Relaxed point defects in TiTa2C2 (C2/c)

Each is one defect in a periodic cell, named by the atoms that it adds and removes. Nearby atoms may have rearranged, and its site needn't be the most stable one. Unless it was free, the lattice is the bulk crystal's, which may come from another functional.

One interstitial He atom (C20HeTa20Ti10), relaxed in r2SCAN with the lattice free:
51
Lattice="-7.1291 0.0043 5.0793 -20.5335 4.7112 5.0991 -41.0642 0.0165 10.1942" pbc="T T T"
C -7.566 0.763 2.536
Ta -9.37 0.641 3.825
Ta -14.73 0.653 3.824
Ta -12.03 2.304 3.81
C -16.535 0.749 5.105
C -11.157 0.77 5.098
Ti -12.921 0.644 6.348
Ti -23.656 0.648 6.361
Ti -18.292 0.637 6.36
Ta -20.965 2.355 6.357
Ta -15.619 2.355 6.357
Ta -23.653 4.016 6.361
C -25.423 0.765 7.632
C -20.067 0.786 7.628
C -25.452 3.894 7.648
Ta -32.581 0.62 8.926
Ta -27.22 0.64 8.91
Ta -35.227 2.315 8.901
Ta -29.93 2.32 8.92
Ta -24.53 2.305 8.904
Ti -27.228 4.02 8.91
Ti -32.581 4.057 8.928
C -39.722 0.782 10.204
C -34.368 0.762 10.184
C -29.022 0.787 10.169
C -39.705 3.9 10.194
C -34.337 3.908 10.171
C -28.99 3.893 10.161
He -37.706 2.327 10.653
Ta -33.452 2.357 11.45
Ti -41.516 0.622 11.458
Ti -36.114 0.613 11.462
Ta -44.175 2.364 11.467
Ta -41.523 4.06 11.465
Ta -36.11 4.062 11.474
Ta -39.186 2.363 11.711
C -43.257 0.765 12.722
C -37.913 0.78 12.699
C -48.665 3.904 12.75
C -43.293 3.916 12.742
C -37.947 3.903 12.717
Ta -45.074 0.609 13.968
Ta -47.783 2.317 14.026
Ti -55.792 4.021 14.018
Ti -50.436 4.04 14.018
Ti -45.065 4.06 13.969
C -57.565 3.917 15.283
C -52.188 3.899 15.281
Ta -59.357 4.041 16.556
Ta -53.99 4.026 16.55
C -61.159 3.899 17.838

One interstitial Al atom (AlC28Ta28Ti14), relaxed in r2SCAN with the lattice free:
71
Lattice="0.0117 -9.4432 0.0021 8.9772 -0.0122 5.0443 -0.8888 4.7205 10.1576" pbc="T T T"
Ta 2.254 -7.059 1.272
C 3.168 -8.627 2.539
C 3.143 -5.549 2.546
Al 3.149 -2.367 2.541
C 0.45 -3.953 2.555
C 0.415 -0.76 2.568
Ta 6.756 -8.787 3.797
Ta 4.057 -7.117 3.813
Ti 1.335 -5.409 3.836
Ti 6.759 -5.404 3.799
Ta 6.731 -2.398 3.809
Ta 1.33 0.685 3.837
Ta 4.087 -4.186 3.856
Ta 1.198 -2.388 3.929
Ti 4.065 -0.565 3.853
C 4.991 -5.573 5.107
C -0.422 -5.517 5.095
C 2.225 -3.967 5.114
C 7.627 -3.942 5.072
C 2.247 -0.77 5.097
C 7.649 -0.804 5.055
C 4.95 0.808 5.101
Ta 8.531 -5.402 6.333
Ti 5.854 -4.089 6.34
Ta 3.174 -2.348 6.34
Ta 8.545 -2.348 6.318
Ta 5.845 -0.671 6.334
Ti 8.517 0.658 6.328
Ta 5.869 -7.083 6.366
Ta 3.151 -5.409 6.366
Ti 0.465 -4.08 6.38
Ta 0.459 -0.645 6.379
Ti 3.149 0.665 6.364
Ta 0.445 2.384 6.376
C 1.35 -5.514 7.643
C 6.738 -5.528 7.616
C 4.071 -3.943 7.6
C 4.036 -0.804 7.614
C 1.374 0.791 7.627
C 6.761 0.771 7.6
Ta 7.627 -7.12 8.893
Ti -0.432 -5.367 8.902
Ti 4.956 -5.376 8.862
Ta 7.629 -4.092 8.873
Ta 2.271 -4.047 8.877
Ta -0.448 -2.373 8.877
Ta 4.965 -2.397 8.864
Ti 2.261 -0.678 8.876
Ti 7.626 -0.655 8.871
Ta 4.951 0.632 8.861
Ta -0.435 0.658 8.906
Ta 2.236 2.335 8.9
C 3.197 -5.489 10.129
C 0.431 -3.884 10.136
C 5.844 -3.939 10.148
C 0.46 -0.821 10.14
C 5.869 -0.805 10.131
C 3.163 0.757 10.143
C 8.518 0.78 10.154
Ta 4.212 2.375 11.312
Ta 6.769 -5.376 11.414
Ti 4.086 -4.047 11.406
Ta 6.772 -2.348 11.394
Ta 4.08 -0.698 11.403
Ti 1.345 0.552 11.387
Ti 6.761 0.63 11.414
Ta 1.323 4.173 11.385
C 7.66 -3.941 12.67
C 7.626 -0.796 12.685
C 4.994 0.747 12.672
C 4.96 3.94 12.685

One interstitial H atom (C28HTa28Ti14), relaxed in r2SCAN with the lattice free:
71
Lattice="0.003 -9.3281 -0.0024 8.9504 -0.0016 5.0163 -0.8932 -4.6612 10.1266" pbc="T T T"
C 0.442 -10.096 2.5
C 3.158 -8.555 2.469
C 3.129 -5.433 2.484
C 0.468 -3.891 2.487
Ta 4.038 -7.017 3.738
Ta 4.033 -3.994 3.742
Ti 4.031 -0.663 3.743
Ta 1.354 -8.657 3.752
Ti 1.355 -5.327 3.752
Ta 1.35 -2.353 3.753
C 2.26 -10.097 5.007
C 4.917 -8.555 5.008
C -0.42 -5.431 5.019
C 4.944 -5.433 4.995
C 2.23 -3.891 5.022
C 7.594 -3.893 4.998
C 7.622 -0.768 4.985
Ti 8.511 -8.662 6.246
Ta 8.509 -5.326 6.245
Ta 8.513 -2.307 6.249
Ta 0.459 -9.997 6.285
Ta 5.823 -9.995 6.262
Ti 3.143 -8.661 6.273
Ta 0.458 -6.971 6.287
Ta 5.824 -6.971 6.264
Ta 3.141 -5.33 6.274
Ti 0.458 -3.993 6.286
Ti 5.819 -3.996 6.265
Ta 3.136 -2.307 6.279
C 4.019 -10.097 7.545
C 1.369 -8.557 7.537
C 6.736 -8.556 7.515
C 6.707 -5.433 7.53
C 4.046 -3.891 7.533
C 1.338 -5.432 7.553
Ta -0.438 -11.678 8.821
Ta 4.928 -11.681 8.798
Ti 2.243 -9.986 8.809
Ti 7.616 -9.991 8.785
Ta 4.933 -8.661 8.798
Ta -0.442 -8.648 8.819
Ta 2.241 -7.016 8.814
Ta 7.612 -7.018 8.784
Ti -0.446 -5.331 8.819
Ti 4.93 -5.325 8.8
Ta 2.241 -3.997 8.81
Ta 7.616 -3.999 8.788
C 8.503 -8.557 10.048
C 0.443 -13.215 10.089
C 0.469 -10.095 10.078
C 5.841 -10.098 10.052
C 3.128 -8.551 10.077
C 3.153 -5.434 10.066
C 5.812 -3.89 10.066
Ta 1.356 -11.632 11.343
Ta 6.722 -11.636 11.32
Ta 4.04 -9.988 11.334
Ti 1.351 -8.66 11.344
Ti 6.727 -8.654 11.324
Ta 4.04 -6.969 11.329
Ta 1.348 -5.325 11.345
Ta 6.723 -5.337 11.324
Ti 4.038 -3.999 11.334
C 7.602 -10.096 12.585
C 4.943 -8.553 12.59
H 7.616 -6.993 12.58
C 4.912 -5.429 12.606
C 7.629 -3.891 12.575
Ta 5.825 -13.317 13.856
Ti 5.823 -9.992 13.857
Ta 5.823 -7.014 13.857

One interstitial Zn atom (C28Ta28Ti14Zn), relaxed in r2SCAN with the lattice free:
71
Lattice="0.0115 -9.4355 0.0024 8.974 -0.0122 5.0495 -0.8812 4.7163 10.155" pbc="T T T"
Ta 2.255 -7.053 1.274
C 3.166 -8.63 2.539
C 3.143 -5.535 2.549
Zn 3.149 -2.365 2.543
C 0.455 -3.947 2.554
C 0.422 -0.767 2.568
Ta 6.754 -8.778 3.801
Ta 4.054 -7.113 3.815
Ti 1.34 -5.4 3.834
Ti 6.757 -5.402 3.802
Ta 6.739 -2.396 3.804
Ta 1.335 0.678 3.835
Ta 4.086 -4.168 3.855
Ta 1.207 -2.387 3.923
Ti 4.065 -0.581 3.852
C 4.985 -5.562 5.103
C -0.418 -5.514 5.092
C 2.229 -3.957 5.107
C 7.625 -3.941 5.076
C 2.249 -0.777 5.093
C 7.647 -0.801 5.059
C 4.945 0.802 5.099
Ta 8.528 -5.4 6.337
Ti 5.852 -4.084 6.341
Ta 3.159 -2.347 6.349
Ta 8.532 -2.346 6.331
Ta 5.844 -0.671 6.335
Ti 8.514 0.66 6.334
Ta 5.86 -7.076 6.366
Ta 3.153 -5.402 6.366
Ti 0.468 -4.079 6.379
Ta 0.461 -0.642 6.377
Ti 3.151 0.662 6.364
Ta 0.45 2.382 6.376
C 1.354 -5.51 7.643
C 6.736 -5.523 7.619
C 4.074 -3.939 7.601
C 4.038 -0.804 7.615
C 1.379 0.791 7.627
C 6.759 0.77 7.602
Ta 7.622 -7.115 8.898
Ti -0.425 -5.365 8.903
Ti 4.96 -5.37 8.865
Ta 7.63 -4.09 8.877
Ta 2.274 -4.047 8.878
Ta -0.433 -2.373 8.878
Ta 4.966 -2.395 8.866
Ti 2.266 -0.676 8.878
Ti 7.626 -0.654 8.875
Ta 4.955 0.629 8.864
Ta -0.427 0.658 8.906
Ta 2.258 2.333 8.892
C 3.199 -5.492 10.136
C 0.442 -3.886 10.141
C 0.472 -0.816 10.142
C 5.872 -0.806 10.134
C 3.167 0.763 10.148
C 5.846 -3.935 10.151
C 8.518 0.781 10.156
Ta 4.21 2.374 11.319
Ta 6.772 -5.371 11.416
Ti 4.088 -4.049 11.41
Ta 6.779 -2.346 11.395
Ta 4.081 -0.691 11.406
Ti 1.351 0.567 11.389
Ti 6.764 0.628 11.416
Ta 1.33 4.155 11.386
C 7.666 -3.938 12.674
C 7.631 -0.796 12.689
C 4.995 0.753 12.673
C 4.962 3.933 12.687

One interstitial B atom (BC28Ta28Ti14), relaxed in r2SCAN with the lattice free:
71
Lattice="-0.0065 -9.3508 -0.0002 8.9645 0.0062 5.0262 -0.8951 -4.6759 10.1402" pbc="T T T"
Ta 2.233 -6.979 1.26
Ti 2.231 -4.011 1.254
Ta 2.231 -0.648 1.255
C 0.426 -10.114 2.535
C 3.144 -8.567 2.511
C 3.115 -5.44 2.526
C 0.462 -3.891 2.521
Ti 4.023 -9.999 3.788
Ta 1.346 -8.683 3.792
Ta 4.028 -7.026 3.778
Ti 1.346 -5.32 3.792
Ta 4.028 -4.007 3.786
Ta 1.344 -2.351 3.787
Ta 6.723 -2.346 3.795
C 2.242 -10.114 5.049
C 4.909 -8.568 5.047
C 4.94 -5.437 5.033
C 7.602 -3.887 5.04
C 7.632 -0.756 5.026
C -0.452 -8.57 5.069
C -0.423 -5.43 5.057
C 2.216 -3.894 5.064
Ta 0.438 -10.008 6.331
Ta 5.818 -10.005 6.312
Ti 3.139 -8.688 6.327
Ti 8.512 -8.676 6.285
Ta 0.463 -6.98 6.346
Ta 5.819 -6.978 6.278
Ta 3.142 -5.327 6.326
Ta 8.513 -5.317 6.287
Ti 0.441 -4.002 6.335
Ti 5.819 -3.997 6.312
Ta 3.116 -2.31 6.304
Ta 8.513 -2.298 6.295
C 4.004 -10.132 7.568
C 1.354 -8.57 7.586
C 6.741 -8.569 7.552
C 1.327 -5.437 7.6
C 6.716 -5.429 7.563
C 4.037 -3.88 7.566
Ta 4.915 -11.697 8.839
Ti 7.629 -10.018 8.82
Ta 2.219 -7.026 8.84
Ta 7.63 -3.972 8.821
Ta -0.434 -11.697 8.883
Ti 2.241 -10.004 8.852
Ta -0.461 -8.679 8.861
Ta 4.939 -8.66 8.865
Ta 7.579 -7.016 8.86
Ti -0.457 -5.318 8.86
Ti 4.943 -5.339 8.862
Ta 2.244 -3.999 8.856
C 0.433 -13.243 10.137
C 0.465 -10.112 10.123
C 5.835 -10.122 10.103
C 3.105 -8.576 10.13
B 5.823 -7 10.107
C 3.134 -5.436 10.118
C 5.811 -3.878 10.11
Ta 6.707 -5.34 11.348
Ti 4.011 -13.333 11.393
Ta 6.725 -11.654 11.374
Ta 4.016 -10.028 11.392
Ti 6.703 -8.661 11.351
Ta 4.067 -6.984 11.353
C 7.609 -10.121 12.647
C 7.642 -3.868 12.645
C 4.93 -8.571 12.65
C 4.905 -5.431 12.661
Ta 5.822 -13.346 13.901
Ti 5.827 -10.003 13.901

One interstitial N atom (C28NTa28Ti14), relaxed in r2SCAN with the lattice free:
71
Lattice="0.0009 -9.3279 -0.0051 8.9531 0.0018 5.0217 -0.8899 -4.6584 10.128" pbc="T T T"
Ta 2.238 -6.965 1.254
Ta 2.239 -0.657 1.255
C 0.435 -10.087 2.528
C 3.145 -8.549 2.504
C 3.113 -5.427 2.52
C 0.467 -3.881 2.517
Ti 4.029 -9.981 3.77
Ta 1.341 -8.651 3.783
Ta 4.029 -7.009 3.763
Ti 1.337 -5.314 3.785
Ta 4.031 -3.99 3.769
Ta 1.342 -2.343 3.783
Ta 6.7 -2.344 3.799
C 2.249 -10.087 5.04
C 4.908 -8.548 5.036
C 4.936 -5.423 5.026
C 7.597 -3.883 5.033
C 7.624 -0.758 5.023
C -0.432 -5.418 5.055
C 2.223 -3.884 5.054
Ta 0.441 -9.982 6.319
Ta 5.819 -9.98 6.305
Ti 3.143 -8.663 6.313
Ti 8.505 -8.653 6.284
Ta 0.477 -6.96 6.33
Ta 5.832 -6.962 6.259
Ta 3.142 -5.312 6.317
Ta 8.502 -5.316 6.29
Ti 0.439 -3.988 6.327
Ti 5.818 -3.991 6.31
Ta 3.123 -2.3 6.303
Ta 8.503 -2.297 6.296
C 4.008 -10.1 7.564
C 1.36 -8.549 7.573
C 6.735 -8.544 7.551
C 1.33 -5.417 7.592
C 6.698 -5.421 7.568
C 4.041 -3.871 7.555
Ta 4.919 -11.668 8.824
Ti 2.251 -9.978 8.838
Ti 7.623 -9.998 8.81
Ta -0.453 -8.654 8.848
Ta 4.944 -8.626 8.849
Ta 2.213 -7.006 8.835
Ta 2.249 -3.984 8.846
Ta 7.62 -3.959 8.815
Ta -0.433 -11.666 8.862
Ta 7.553 -7 8.862
Ti -0.453 -5.303 8.852
Ti 4.942 -5.347 8.864
C 0.442 -13.207 10.12
C 0.467 -10.082 10.111
C 5.839 -10.08 10.086
C 3.122 -8.548 10.11
C 8.493 -8.54 10.085
N 5.821 -6.982 10.093
C 3.15 -5.425 10.102
C 5.804 -3.884 10.101
Ti 6.701 -8.618 11.323
Ta 4.09 -6.964 11.325
Ta 6.699 -5.338 11.338
Ti 4.021 -13.294 11.372
Ta 6.725 -11.624 11.358
Ta 4.023 -10.005 11.372
Ti 1.353 -8.652 11.38
C 7.602 -10.094 12.631
C 4.945 -8.544 12.618
C 4.908 -5.42 12.636
C 7.635 -3.865 12.623
Ta 5.824 -13.313 13.877
Ti 5.825 -9.974 13.876

One interstitial O atom (C28OTa28Ti14), relaxed in r2SCAN with the lattice free:
71
Lattice="-0.0084 -9.3431 0.0121 8.9503 0.0015 5.0271 -0.8761 4.6576 10.1179" pbc="T T T"
Ta 2.235 -6.985 1.275
Ti 2.242 -4 1.293
Ta 2.245 -0.659 1.267
C 3.146 -8.579 2.536
C 3.115 -5.439 2.546
C 0.47 -3.903 2.537
O 3.135 -2.338 2.535
C 0.448 -0.776 2.542
Ta 6.707 -8.671 3.793
Ta 4.026 -7.034 3.808
Ti 1.336 -5.358 3.814
Ti 6.713 -5.343 3.79
Ta 4.025 -4.017 3.804
Ti 4.028 -0.676 3.777
Ta 1.342 0.68 3.805
Ta 1.276 -2.363 3.855
C 2.27 -0.78 5.046
C 7.627 -0.767 5.036
C -0.434 -5.46 5.079
C 4.946 -5.46 5.06
C 2.226 -3.904 5.071
C 7.593 -3.907 5.061
C 4.913 0.776 5.068
Ta 5.807 -6.992 6.327
Ta 3.133 -5.346 6.33
Ta 8.505 -5.346 6.316
Ti 0.459 -4.025 6.34
Ti 5.814 -4.024 6.317
Ta 8.474 -2.313 6.315
Ta 0.463 -0.667 6.331
Ta 5.819 -0.665 6.309
Ti 3.138 0.654 6.319
Ti 8.507 0.669 6.308
Ta 0.46 2.35 6.331
Ta 3.114 -2.322 6.359
C 1.336 -5.456 7.614
C 6.699 -5.456 7.588
C 4.05 -3.905 7.586
C 4.025 -0.786 7.592
C 1.369 0.768 7.596
C 6.727 0.769 7.572
Ta 7.62 -4.017 8.847
Ti 7.626 -0.665 8.84
Ta 2.28 2.305 8.829
Ta 7.597 -7.036 8.861
Ti -0.429 -5.337 8.883
Ti 4.926 -5.336 8.86
Ta 2.253 -4.015 8.87
Ta -0.422 -2.369 8.873
Ta 4.934 -2.368 8.857
Ti 2.256 -0.672 8.869
Ta -0.425 0.647 8.879
Ta 4.93 0.649 8.858
C 3.159 -5.457 10.129
C 0.44 -3.9 10.14
C 5.819 -3.901 10.121
C 0.48 -0.794 10.12
C 5.855 -0.79 10.102
C 3.124 0.762 10.142
C 8.489 0.774 10.114
Ta 4.117 2.345 11.333
Ta 6.716 -5.343 11.381
Ti 4.049 -4.003 11.386
Ta 6.739 -2.323 11.367
Ta 4.051 -0.698 11.383
Ti 6.718 0.649 11.375
C 7.637 -3.903 12.639
C 7.617 -0.785 12.643
C 4.945 0.758 12.646
C 4.924 3.885 12.651
Ta 5.87 2.297 13.901

One interstitial F atom (C28FTa28Ti14), relaxed in r2SCAN with the lattice free:
71
Lattice="-0.0117 -9.4182 0.014 8.946 0.0036 5.0709 -0.8232 4.6928 10.1147" pbc="T T T"
C 3.154 -8.665 2.523
C 3.127 -5.507 2.538
C 0.494 -3.951 2.517
F 3.146 -2.377 2.523
C 0.473 -0.818 2.526
Ta 4.026 -7.115 3.797
Ti 1.356 -5.411 3.793
Ta 4.072 -4.129 3.831
Ti 4.068 -0.641 3.806
Ta 1.36 0.65 3.787
Ta 1.059 -2.402 3.999
C 4.963 -5.535 5.049
C 2.245 -3.945 5.039
C 2.285 -0.823 5.011
C 7.639 -0.79 5.043
C -0.401 -5.545 5.054
C 7.6 -3.96 5.075
C 4.926 0.766 5.056
Ta 5.773 -7.071 6.331
Ta 3.153 -5.405 6.331
Ta 8.5 -5.417 6.338
Ti 0.498 -4.111 6.326
Ti 5.84 -4.09 6.322
Ta 3.111 -2.365 6.342
Ta 0.499 -0.661 6.318
Ta 5.846 -0.679 6.308
Ti 3.157 0.628 6.32
Ti 8.497 0.669 6.331
Ta 0.482 2.348 6.339
Ta 8.461 -2.351 6.353
C 1.38 -5.539 7.611
C 6.705 -5.541 7.589
C 4.078 -3.94 7.564
C 4.048 -0.834 7.569
C 1.422 0.773 7.593
C 6.742 0.767 7.568
Ti 4.96 -5.368 8.849
Ta 2.305 -4.074 8.844
Ta -0.315 -2.408 8.845
Ta 4.988 -2.409 8.822
Ti 2.313 -0.689 8.841
Ti 7.645 -0.663 8.847
Ta 4.97 0.6 8.843
Ta 2.359 2.305 8.819
Ta 7.533 -7.112 8.925
Ti -0.382 -5.389 8.854
Ta 7.639 -4.099 8.853
Ta -0.376 0.618 8.854
C 3.214 -5.534 10.137
C 0.496 -3.944 10.127
C 5.86 -3.934 10.122
C 0.544 -0.827 10.105
C 5.902 -0.837 10.1
C 8.514 0.78 10.133
C 3.185 0.762 10.151
Ta 4.411 2.341 11.163
Ta 6.872 -2.363 11.321
Ta 1.398 4.069 11.331
Ta 6.765 -5.377 11.394
Ti 4.102 -4.068 11.383
Ta 1.432 -2.364 11.379
Ta 4.109 -0.711 11.375
Ti 1.402 0.58 11.356
Ti 6.771 0.606 11.386
C 4.996 0.757 12.635
C 4.976 3.89 12.645
C 7.699 -3.935 12.657
C 7.674 -0.824 12.664
Ta 5.904 -4.058 13.909
Ti 5.918 -0.726 13.901
Ta 5.955 2.293 13.88
